Relaxed structures: I4/mmm TiAl3(101) on Cmcm CaSO4(001)

6 cells of TiAl3(101) on 5 of CaSO4(001), with [11-1] along [1-30]; the film is strained by +2.3% and −2.1% in the plane and −0.2% along its normal. The learned potential PET-MAD placed the film on the substrate, for up to three pairs of terminations. DFT then relaxed up to 6 Å on each side of the interface, with the rest of the substrate held and the rest of the film rigid, and the same atoms of each slab alone.

The strained slab of I4/mmm TiAl3(101) alone (72 Al and 24 Ti atoms), relaxed in r2SCAN+rVV10:
96
Lattice="-8.7568 4.6169 0 -5.7284 -9.2339 0 0 0 25.92" pbc="T T F"
Al -9.356 -6.179 6.549
Al -4.528 -4.64 6.549
Al -13.735 -3.871 6.549
Al -8.906 -2.332 6.549
Al -4.078 -0.793 6.549
Al -8.456 1.516 6.549
Al -6.378 -6.405 7.268
Al -10.757 -4.096 7.268
Al -5.928 -2.557 7.268
Al -1.1 -1.018 7.268
Al -10.306 -0.249 7.268
Al -5.478 1.29 7.268
Ti -7.989 -4.35 8.108
Ti -3.161 -2.811 8.108
Ti -12.368 -2.041 8.108
Ti -7.539 -0.502 8.108
Ti -2.711 1.037 8.108
Ti -7.089 3.345 8.108
Al -5.774 -8.426 9.058
Al -10.152 -6.118 9.058
Al -5.324 -4.579 9.058
Al -9.702 -2.27 9.058
Al -4.874 -0.731 9.058
Al -9.252 1.577 9.058
Al -7.473 -6.338 9.885
Al -11.852 -4.03 9.885
Al -7.023 -2.491 9.885
Al -2.195 -0.952 9.885
Al -11.402 -0.183 9.885
Al -6.573 1.356 9.885
Al -4.761 -6.562 10.759
Al -9.139 -4.254 10.759
Al -4.311 -2.715 10.759
Al -8.689 -0.406 10.759
Al -3.861 1.133 10.759
Al -8.239 3.441 10.759
Ti -6.915 -8.333 11.627
Ti -11.294 -6.024 11.627
Ti -6.465 -4.485 11.627
Ti -10.844 -2.177 11.627
Ti -6.015 -0.638 11.627
Ti -10.394 1.671 11.627
Al -8.612 -6.26 12.498
Al -3.783 -4.721 12.498
Al -12.99 -3.952 12.498
Al -8.162 -2.413 12.498
Al -3.334 -0.874 12.498
Al -7.712 1.435 12.498
Al -5.92 -6.477 13.368
Al -10.299 -4.169 13.368
Al -5.47 -2.63 13.368
Al -9.849 -0.321 13.368
Al -5.02 1.218 13.368
Al -9.399 3.526 13.368
Al -7.616 -4.389 14.24
Al -2.788 -2.85 14.24
Al -11.995 -2.08 14.24
Al -7.166 -0.541 14.24
Al -2.338 0.998 14.24
Al -6.716 3.306 14.24
Ti -5.393 -8.468 15.091
Ti -9.771 -6.16 15.091
Ti -4.943 -4.621 15.091
Ti -9.321 -2.312 15.091
Ti -4.493 -0.773 15.091
Ti -8.871 1.535 15.091
Al -7.094 -6.393 15.968
Al -11.472 -4.085 15.968
Al -6.644 -2.546 15.968
Al -1.816 -1.007 15.968
Al -11.022 -0.238 15.968
Al -6.194 1.301 15.968
Al -4.395 -6.613 16.804
Al -8.774 -4.305 16.804
Al -3.946 -2.766 16.804
Al -8.324 -0.457 16.804
Al -3.496 1.082 16.804
Al -7.874 3.39 16.804
Al -6.574 -8.368 17.737
Al -10.952 -6.06 17.737
Al -6.124 -4.521 17.737
Al -10.502 -2.212 17.737
Al -5.674 -0.673 17.737
Al -10.052 1.635 17.737
Ti -8.268 -6.301 18.559
Ti -3.439 -4.762 18.559
Ti -12.646 -3.993 18.559
Ti -7.818 -2.454 18.559
Ti -2.989 -0.915 18.559
Ti -7.368 1.394 18.559
Al -5.487 -6.517 19.341
Al -9.865 -4.209 19.341
Al -5.037 -2.67 19.341
Al -9.415 -0.361 19.341
Al -4.587 1.178 19.341
Al -8.965 3.486 19.341

The strained slab of I4/mmm TiAl3(101) alone (72 Al and 24 Ti atoms), relaxed in r2SCAN+rVV10:
96
Lattice="-8.7568 4.6169 0 -5.7284 -9.2339 0 0 0 25.92" pbc="T T F"
Al -9.369 -6.901 6.536
Al -4.54 -5.362 6.536
Al -13.747 -4.593 6.536
Al -8.918 -3.054 6.535
Al -4.09 -1.515 6.535
Al -8.469 0.793 6.535
Ti -6.602 -7.105 7.27
Ti -10.98 -4.796 7.27
Ti -6.152 -3.258 7.27
Ti -1.324 -1.719 7.27
Ti -10.531 -0.95 7.27
Ti -5.702 0.59 7.27
Al -8.32 -5.05 8.152
Al -3.492 -3.511 8.151
Al -12.698 -2.741 8.152
Al -7.87 -1.202 8.152
Al -3.042 0.337 8.151
Al -7.42 2.646 8.151
Al -5.209 -1.412 9.05
Al -0.381 0.127 9.05
Al -9.588 0.897 9.05
Al -4.759 2.436 9.05
Al -5.659 -5.259 9.05
Al -10.038 -2.951 9.05
Al -7.786 -7.021 9.92
Al -12.164 -4.713 9.92
Al -7.336 -3.174 9.921
Al -2.507 -1.635 9.921
Al -11.714 -0.865 9.921
Al -6.886 0.674 9.921
Ti -5.104 -7.256 10.803
Ti -9.483 -4.947 10.803
Ti -4.654 -3.408 10.803
Ti -9.033 -1.1 10.803
Ti -4.204 0.439 10.802
Ti -8.583 2.747 10.802
Al -6.799 -5.185 11.664
Al -11.177 -2.876 11.664
Al -6.349 -1.337 11.664
Al -1.52 0.202 11.664
Al -10.727 0.971 11.664
Al -5.899 2.51 11.664
Al -8.937 -6.944 12.541
Al -4.109 -5.405 12.541
Al -13.315 -4.636 12.541
Al -8.487 -3.097 12.541
Al -3.659 -1.558 12.541
Al -8.037 0.751 12.541
Al -6.255 -7.164 13.412
Al -10.633 -4.856 13.412
Al -5.805 -3.317 13.412
Al -10.183 -1.009 13.412
Al -5.355 0.53 13.412
Al -9.733 2.839 13.412
Ti -7.951 -5.084 14.281
Ti -3.123 -3.545 14.281
Ti -12.33 -2.776 14.281
Ti -7.501 -1.237 14.281
Ti -2.673 0.302 14.281
Ti -7.051 2.611 14.281
Al -5.724 -9.163 15.139
Al -10.103 -6.854 15.139
Al -5.274 -5.315 15.139
Al -9.653 -3.007 15.139
Al -4.824 -1.468 15.139
Al -9.203 0.841 15.139
Al -7.399 -7.076 16.002
Al -11.777 -4.768 16.002
Al -6.949 -3.229 16.002
Al -2.12 -1.69 16.002
Al -11.327 -0.921 16.002
Al -6.499 0.618 16.002
Al -4.714 -7.298 16.837
Al -9.092 -4.989 16.837
Al -4.264 -3.45 16.837
Al -8.642 -1.142 16.837
Al -3.814 0.397 16.837
Al -8.192 2.705 16.837
Ti -6.425 -5.217 17.764
Ti -10.803 -2.908 17.764
Ti -5.975 -1.369 17.764
Ti -1.146 0.17 17.764
Ti -10.353 0.939 17.764
Ti -5.525 2.478 17.764
Al -8.484 -7.006 18.602
Al -3.655 -5.467 18.602
Al -12.862 -4.698 18.602
Al -8.034 -3.159 18.602
Al -3.205 -1.62 18.602
Al -7.584 0.689 18.602
Al -5.532 -7.23 19.341
Al -9.91 -4.922 19.341
Al -5.082 -3.383 19.341
Al -9.46 -1.074 19.341
Al -4.632 0.465 19.341
Al -9.01 2.773 19.341
